Relaxed surfaces of BNH2O (P-1)

Miller indices refer to the conventional cell with roughly a = 2.5 Å, b = 6.5 Å, c = 5.1 Å, alpha = 76.4°, beta = 100.4°, gamma = 90.0°. A slab's termination, or an adsorbate's site, needn't be the most stable one. Unless it was free, the lattice is the bulk crystal's, which may come from another functional.

A (010) slab (6 B, 12 H, 6 N and 6 O atoms), relaxed in r2SCAN+rVV10:
30
Lattice="2.5466 0 0 -0.9256 5.0975 0 0 0 29.3738" pbc="T T F"
H 0.622 4.337 6.575
O 1.53 4.018 6.749
B 1.497 2.683 7.122
N 0.224 2.039 7.303
H 0.222 1.054 7.534
H 1.337 1.234 9.651
N 1.336 0.247 9.874
B 1.684 4.702 10.056
O 1.648 3.367 10.434
H 0.007 3.045 10.618
H 1.597 2.042 12.663
O -0.044 1.72 12.847
B 2.467 0.386 13.227
N 0.269 4.841 13.41
H 0.267 3.854 13.634
H 1.404 4.03 15.74
N 1.402 3.044 15.963
B 0.129 2.401 16.147
O 0.093 1.067 16.527
H 0.999 0.745 16.711
H 1.663 4.839 18.756
O 0.022 4.518 18.94
B -0.013 3.183 19.318
N 1.261 2.54 19.5
H 1.259 1.553 19.723
H -0.172 1.733 21.84
N 2.372 0.748 22.07
B 1.099 0.105 22.252
O 0.14 3.867 22.625
H 1.048 3.548 22.798
